Relaxed structures: Fm-3m Al(110) on Cmce LaOS(110)

8 cells of Al(110) on 2 of LaOS(110), with [3-3-2] along [1-12]; the film is strained by +0.3% and −4.6% in the plane and +2.8% along its normal. The learned potential PET-MAD placed the film on the substrate, for up to three pairs of terminations. DFT then relaxed up to 6 Å on each side of the interface, with the rest of the substrate held and the rest of the film rigid, and the same atoms of each slab alone.

The interface (Al72La28O28S28), relaxed in r2SCAN+rVV10:
156
Lattice="5.9226 7.23 0 -5.9226 7.23 0 0 0 46.08" pbc="T T F"
S -2.094 7.489 6.913
S 3.828 7.489 6.913
La 0.01 5.305 7.25
La 0.01 12.535 7.25
O -1.377 3.823 7.907
O -1.377 11.053 7.907
O 1.356 3.751 7.975
O 1.356 10.981 7.975
S -3.599 7.078 8.34
S 2.324 7.078 8.34
La -0.038 2.023 8.677
La -0.038 9.253 8.677
La -2.968 4.139 9.588
La 2.954 4.139 9.588
S -0.712 6.43 9.841
S 5.21 6.43 9.841
O 1.469 2.421 10.536
O -1.486 2.459 10.465
O -1.486 9.689 10.465
O 1.469 9.651 10.536
S 0.779 5.774 11.179
S 0.779 13.004 11.179
La -2.97 8.011 11.363
La 2.952 8.011 11.363
La 0 2.924 12.32
La 0 10.154 12.32
S -2.221 5.163 12.516
S 3.702 5.163 12.516
O -4.442 8.461 13.219
O -1.481 8.488 13.161
O 1.481 8.461 13.219
O 4.442 8.488 13.161
S -3.702 4.556 13.864
S 2.221 4.556 13.864
La 0 6.795 14.06
La 0 14.025 14.06
La -2.961 8.939 15.023
La 2.961 8.939 15.023
S -0.741 3.948 15.219
S -0.741 11.178 15.219
O -4.442 7.246 15.923
O 1.481 7.246 15.923
O -1.481 7.273 15.864
O 4.442 7.273 15.864
S 0.741 3.342 16.568
S 0.741 10.572 16.568
La -2.961 5.58 16.763
La 2.961 5.58 16.763
La 0 0.494 17.727
La 0 7.724 17.727
S -2.221 2.733 17.922
S -2.221 9.963 17.922
O -4.442 6.032 18.626
O 1.481 6.032 18.626
O -1.481 6.058 18.567
O 4.442 6.058 18.567
S -3.702 9.357 19.271
S 2.221 9.357 19.271
La 0 4.365 19.466
La 0 11.595 19.466
La 2.957 6.499 20.417
La -2.961 6.515 20.474
S -0.786 1.481 20.704
S -0.663 8.742 20.662
O -1.525 4.818 21.248
O 1.432 4.843 21.295
O 1.463 12.046 21.316
O -1.485 12.113 21.257
S -5.131 8.106 21.985
S 0.822 8.05 21.977
La -3.025 10.393 22.196
La 2.89 10.354 22.253
La -0.118 5.271 23.062
La 0.003 12.493 23.102
S -2.481 7.495 23.468
S 3.632 7.378 23.687
O -1.396 3.479 23.874
O 1.338 3.581 23.884
O 1.244 10.663 23.861
O -1.502 10.898 23.858
La -0.319 9.197 24.475
La 0.056 2.041 24.621
S 0.777 6.492 25.707
Al 2.844 7.323 25.696
S -4.96 6.319 26.005
Al -0.469 6.717 27.636
Al 2.267 3.041 27.661
Al -1.351 4.028 27.724
Al -4.338 7.665 27.716
Al 3.785 8.637 27.728
Al 0.733 12.071 27.702
Al 0.127 9.464 27.843
Al -2.101 8.479 29.042
Al -1.526 11.296 29.038
Al 0.089 2.179 29.124
Al 0.91 4.89 29.107
Al -2.842 5.836 29.07
Al 2.328 10.39 29.136
Al 5.203 6.702 29.165
Al 1.611 7.604 29.184
Al 2.309 3.038 30.532
Al -1.364 4.016 30.545
Al 0.043 9.467 30.538
Al 3.039 5.807 30.588
Al -0.664 6.718 30.563
Al -4.376 7.597 30.56
Al 3.776 8.534 30.575
Al 0.809 12.141 30.567
Al 0.082 2.192 32.006
Al 0.827 4.888 31.995
Al -2.902 5.803 32.003
Al 5.253 6.714 32.016
Al 1.537 7.625 32.013
Al -2.155 8.522 32.013
Al 2.301 10.339 32.007
Al -1.41 11.219 32.006
Al 2.291 3.097 33.449
Al -1.411 4.001 33.449
Al 3.031 5.809 33.449
Al -0.671 6.712 33.449
Al -4.372 7.616 33.449
Al 3.771 8.52 33.449
Al 0.07 9.424 33.449
Al 0.81 12.135 33.449
Al 0.07 2.19 34.912
Al 0.811 4.902 34.912
Al -2.891 5.805 34.912
Al 5.252 6.709 34.912
Al 1.551 7.613 34.912
Al -2.151 8.517 34.912
Al 2.291 10.324 34.912
Al -1.411 11.228 34.912
Al 2.287 3.092 36.334
Al -1.414 3.996 36.334
Al 3.028 5.804 36.334
Al -0.674 6.707 36.334
Al -4.376 7.611 36.334
Al 3.768 8.515 36.334
Al 0.066 9.419 36.334
Al 0.807 12.13 36.334
Al 0.066 2.185 37.808
Al 0.806 4.896 37.808
Al -2.896 5.8 37.808
Al 5.248 6.704 37.808
Al 1.546 7.608 37.808
Al -2.155 8.511 37.808
Al 2.287 10.319 37.808
Al -1.415 11.223 37.808
Al 2.285 3.087 39.202
Al -1.417 3.991 39.202
Al 3.025 5.799 39.202
Al -0.676 6.702 39.202
Al -4.378 7.606 39.202
Al 3.766 8.51 39.202
Al 0.064 9.414 39.202
Al 0.804 12.125 39.202

The strained slab of Fm-3m Al(110) alone (Al72), relaxed in r2SCAN+rVV10:
72
Lattice="5.9226 7.23 0 -5.9226 7.23 0 0 0 25.6" pbc="T T F"
Al 2.291 3.084 7.05
Al -1.41 3.988 7.05
Al 3.031 5.795 7.05
Al -0.67 6.699 7.05
Al -4.372 7.603 7.05
Al 3.772 8.507 7.05
Al 0.071 9.41 7.05
Al 0.811 12.122 7.05
Al 0.07 2.18 8.459
Al 0.81 4.892 8.459
Al -2.891 5.795 8.459
Al 5.253 6.699 8.459
Al 1.551 7.603 8.46
Al -2.151 8.507 8.459
Al 2.291 10.314 8.459
Al -1.41 11.218 8.459
Al 2.292 3.084 9.891
Al -1.41 3.988 9.891
Al 3.032 5.796 9.891
Al -0.67 6.699 9.891
Al -4.371 7.603 9.891
Al 3.772 8.507 9.891
Al 0.071 9.411 9.891
Al 0.811 12.122 9.891
Al 0.071 2.181 11.368
Al 0.811 4.892 11.368
Al -2.891 5.796 11.368
Al 5.253 6.7 11.368
Al 1.551 7.604 11.368
Al -2.15 8.507 11.368
Al 2.292 10.315 11.368
Al -1.41 11.219 11.368
Al 2.292 3.085 12.796
Al -1.41 3.989 12.796
Al 3.032 5.796 12.796
Al -0.669 6.7 12.796
Al -4.371 7.604 12.796
Al 3.772 8.507 12.796
Al 0.071 9.411 12.796
Al 0.811 12.122 12.796
Al 0.072 2.178 14.259
Al 0.812 4.889 14.259
Al -2.89 5.793 14.259
Al 5.254 6.697 14.259
Al 1.552 7.6 14.259
Al -2.149 8.504 14.259
Al 2.292 10.312 14.259
Al -1.409 11.215 14.259
Al 2.289 3.08 15.681
Al -1.413 3.984 15.681
Al 3.029 5.791 15.681
Al -0.673 6.695 15.681
Al -4.374 7.599 15.681
Al 3.769 8.502 15.681
Al 0.068 9.406 15.681
Al 0.808 12.117 15.681
Al 0.067 2.173 17.155
Al 0.807 4.884 17.155
Al -2.894 5.788 17.155
Al 5.249 6.691 17.155
Al 1.548 7.595 17.155
Al -2.154 8.499 17.155
Al 2.288 10.306 17.155
Al -1.414 11.21 17.155
Al 2.286 3.075 18.549
Al -1.415 3.979 18.549
Al 3.027 5.786 18.549
Al -0.675 6.69 18.549
Al -4.377 7.594 18.549
Al 3.767 8.498 18.549
Al 0.065 9.401 18.549
Al 0.806 12.113 18.549
